Relaxed crystal structures

Gd(C2H3O2)2(HCO2)·2H2O (P21/m), relaxed in r2SCAN+rVV10:
{"group": "P2_1/m", "cell": {"a": 7.668, "b": 6.57, "c": 9.851, "beta": 109.73}, "sites": [["Gd", "2e", -0.0088, 0.25, 0.2507], ["H", "2e", 0.3922, 0.25, 0.9645], ["H", "2e", 0.4132, 0.25, 0.74], ["H", "2e", 0.8918, 0.25, 0.7213], ["H", "4f", 0.2193, 0.6283, 0.5536], ["H", "4f", 0.21, 0.6283, 0.0563], ["H", "4f", 0.4567, 0.6135, 0.3478], ["H", "4f", 0.4743, 0.6138, 0.8805], ["C", "2e", 0.0448, 0.25, 0.7574], ["C", "2e", 0.2783, 0.25, 0.1306], ["C", "2e", 0.293, 0.25, 0.5148], ["C", "2e", 0.4425, 0.25, 0.0823], ["C", "2e", 0.4607, 0.25, 0.6471], ["O", "2e", 0.7987, 0.25, 0.3939], ["O", "2e", 0.8037, 0.25, 0.0053], ["O", "4f", 0.1266, 0.0813, 0.7769], ["O", "4f", 0.207, 0.0834, 0.1519], ["O", "4f", 0.2201, 0.0835, 0.457]]}

Gd3Al5O12 (Ia-3d), relaxed in r2SCAN+rVV10:
{"group": "Ia-3d", "cell": {"a": 12.077}, "sites": [["Gd", "24c", 0.125, 0, 0.25], ["Al", "16a", 0, 0, 0], ["Al", "24d", 0.375, 0, 0.25], ["O", "96h", -0.0318, 0.0494, 0.1482]]}

GdLu2Al5O12 (I41/acd), relaxed in r2SCAN+rVV10:
{"group": "I4_1/acd", "origin": 2, "cell": {"a": 11.924, "c": 11.974}, "sites": [["Gd", "8b", 0, 0.25, 0.125], ["Lu", "16e", 0.1254, 0, 0.25], ["Al", "16c", 0, 0, 0], ["Al", "8a", 0, 0.25, 0.375], ["Al", "16e", 0.375, 0, 0.25], ["O", "32g", -0.0293, 0.0496, 0.1493], ["O", "32g", 0.1495, -0.0295, 0.0513], ["O", "32g", 0.0533, 0.1482, -0.0326]]}

Gd3Si6N11 (P4bm), relaxed in r2SCAN+rVV10:
{"group": "P4bm", "cell": {"a": 9.934, "c": 4.837}, "sites": [["Gd", "2a", 0, 0, 0], ["Gd", "4c", 0.6819, 0.1819, 0.0162], ["Si", "8d", 0.209, 0.0789, 0.5521], ["Si", "4c", 0.1184, 0.6184, 0.0637], ["N", "8d", 0.2252, 0.0777, 0.1971], ["N", "8d", 0.0803, 0.1809, 0.6711], ["N", "4c", 0.1511, 0.6511, 0.7145], ["N", "2b", 0.5, 0, 0.0997]]}

Gd3Al4Si2O4N7 (P4bm), relaxed in r2SCAN+rVV10:
{"group": "P4bm", "cell": {"a": 9.88, "c": 5.07}, "sites": [["Gd", "2a", 0, 0, 0], ["Gd", "4c", 0.6835, 0.1835, 0.0024], ["Al", "8d", 0.221, 0.0707, 0.5422], ["Si", "4c", 0.1172, 0.6172, 0.0582], ["N", "8d", 0.2224, 0.0743, 0.1794], ["O", "8d", 0.0875, 0.1741, 0.6759], ["N", "4c", 0.1371, 0.6371, 0.7247], ["N", "2b", 0.5, 0, 0.131]]}

RbGdSi(CN2)4 (I-4), relaxed in r2SCAN+rVV10:
{"group": "I-4", "cell": {"a": 8.297, "c": 6.584}, "sites": [["Rb", "2d", 0, 0.5, 0.75], ["Gd", "2b", 0, 0, 0.5], ["Si", "2a", 0, 0, 0], ["C", "8g", 0.1952, 0.2273, 0.1266], ["N", "8g", 0.128, 0.0938, 0.1659], ["N", "8g", 0.262, 0.3507, 0.0942]]}

Cs2NaGdH6 (Fm-3m), relaxed in r2SCAN+rVV10:
{"group": "Fm-3m", "cell": {"a": 9.209}, "sites": [["Cs", "8c", 0.25, 0.25, 0.25], ["Na", "4b", 0.5, 0.5, 0.5], ["Gd", "4a", 0, 0, 0], ["H", "24e", 0.2405, 0, 0]]}

Cs2NaGdH4F2 (I4/mmm), relaxed in r2SCAN+rVV10:
{"group": "I4/mmm", "cell": {"a": 6.462, "c": 9.1}, "sites": [["Cs", "4d", 0, 0.5, 0.25], ["Na", "2b", 0, 0, 0.5], ["Gd", "2a", 0, 0, 0], ["H", "8h", 0.2424, 0.2424, 0], ["F", "4e", 0, 0, 0.2409]]}

Cs2NaGdH4F2 (Imm2), relaxed in r2SCAN+rVV10:
{"group": "Imm2", "cell": {"a": 9.134, "b": 6.464, "c": 6.463}, "sites": [["Cs", "4c", 0.2501, 0, 0.5], ["Na", "2b", 0, 0.5, 0.4945], ["Gd", "2a", 0, 0, 0.006], ["H", "4c", 0.2419, 0, -0.0086], ["H", "4d", 0, 0.2388, 0.756], ["F", "4d", 0, 0.2456, 0.2388]]}

Gd3Sc2Al3O12 (Ia-3d), relaxed in r2SCAN+rVV10:
{"group": "Ia-3d", "cell": {"a": 12.395}, "sites": [["Gd", "24c", 0.125, 0, 0.25], ["Sc", "16a", 0, 0, 0], ["Al", "24d", 0.375, 0, 0.25], ["O", "96h", -0.0325, 0.0559, 0.1562]]}

Cs3Gd2I9 (P63/mmc), relaxed in r2SCAN+rVV10:
{"group": "P6_3/mmc", "cell": {"a": 8.383, "c": 21.187}, "sites": [["Cs", "2b", 0, 0, 0.25], ["Cs", "4f", "1/3", "2/3", 0.0711], ["Gd", "4f", "1/3", "2/3", 0.8453], ["I", "6h", 0.4995, -0.001, 0.25], ["I", "12k", 0.8393, 0.6786, 0.0824]]}

GdLu2Al5O12 (I-42d), relaxed in r2SCAN+rVV10:
{"group": "I-42d", "cell": {"a": 11.947, "c": 11.925}, "sites": [["Gd", "8d", 0.125, 0.25, 0.125], ["Lu", "8d", 0.6246, 0.25, 0.125], ["Lu", "8c", 0, 0, 0.2504], ["Al", "4a", 0, 0, 0], ["Al", "4b", 0, 0, 0.5], ["Al", "8d", 0.3771, 0.25, 0.125], ["Al", "8d", 0.873, 0.25, 0.125], ["Al", "16e", -0.0003, 0.2516, 0.8737], ["O", "16e", -0.0341, 0.303, 0.023], ["O", "16e", 0.0279, 0.1984, 0.7253], ["O", "16e", 0.1487, 0.222, 0.9242], ["O", "16e", 0.8512, 0.2838, 0.8213], ["O", "16e", 0.0519, 0.4003, 0.8458], ["O", "16e", 0.951, 0.1014, 0.9046]]}

GdLu2Al5O12 (I4122), relaxed in r2SCAN+rVV10:
{"group": "I4_122", "cell": {"a": 11.947, "c": 11.926}, "sites": [["Gd", "8f", 0.8754, 0.25, 0.125], ["Lu", "8f", 0.375, 0.25, 0.125], ["Lu", "4a", 0, 0, 0], ["Lu", "4b", 0, 0, 0.5], ["Al", "8f", 0.6228, 0.25, 0.125], ["Al", "8f", 0.127, 0.25, 0.125], ["Al", "8c", 0, 0, 0.25], ["Al", "16g", -0.0021, 0.7491, 0.8744], ["O", "16g", 0.9666, 0.8022, 0.0232], ["O", "16g", 0.0285, 0.6977, 0.7256], ["O", "16g", 0.1473, 0.7163, 0.9248], ["O", "16g", 0.8499, 0.7784, 0.8221], ["O", "16g", 0.0484, 0.8989, 0.8461], ["O", "16g", 0.9472, 0.5999, 0.9049]]}
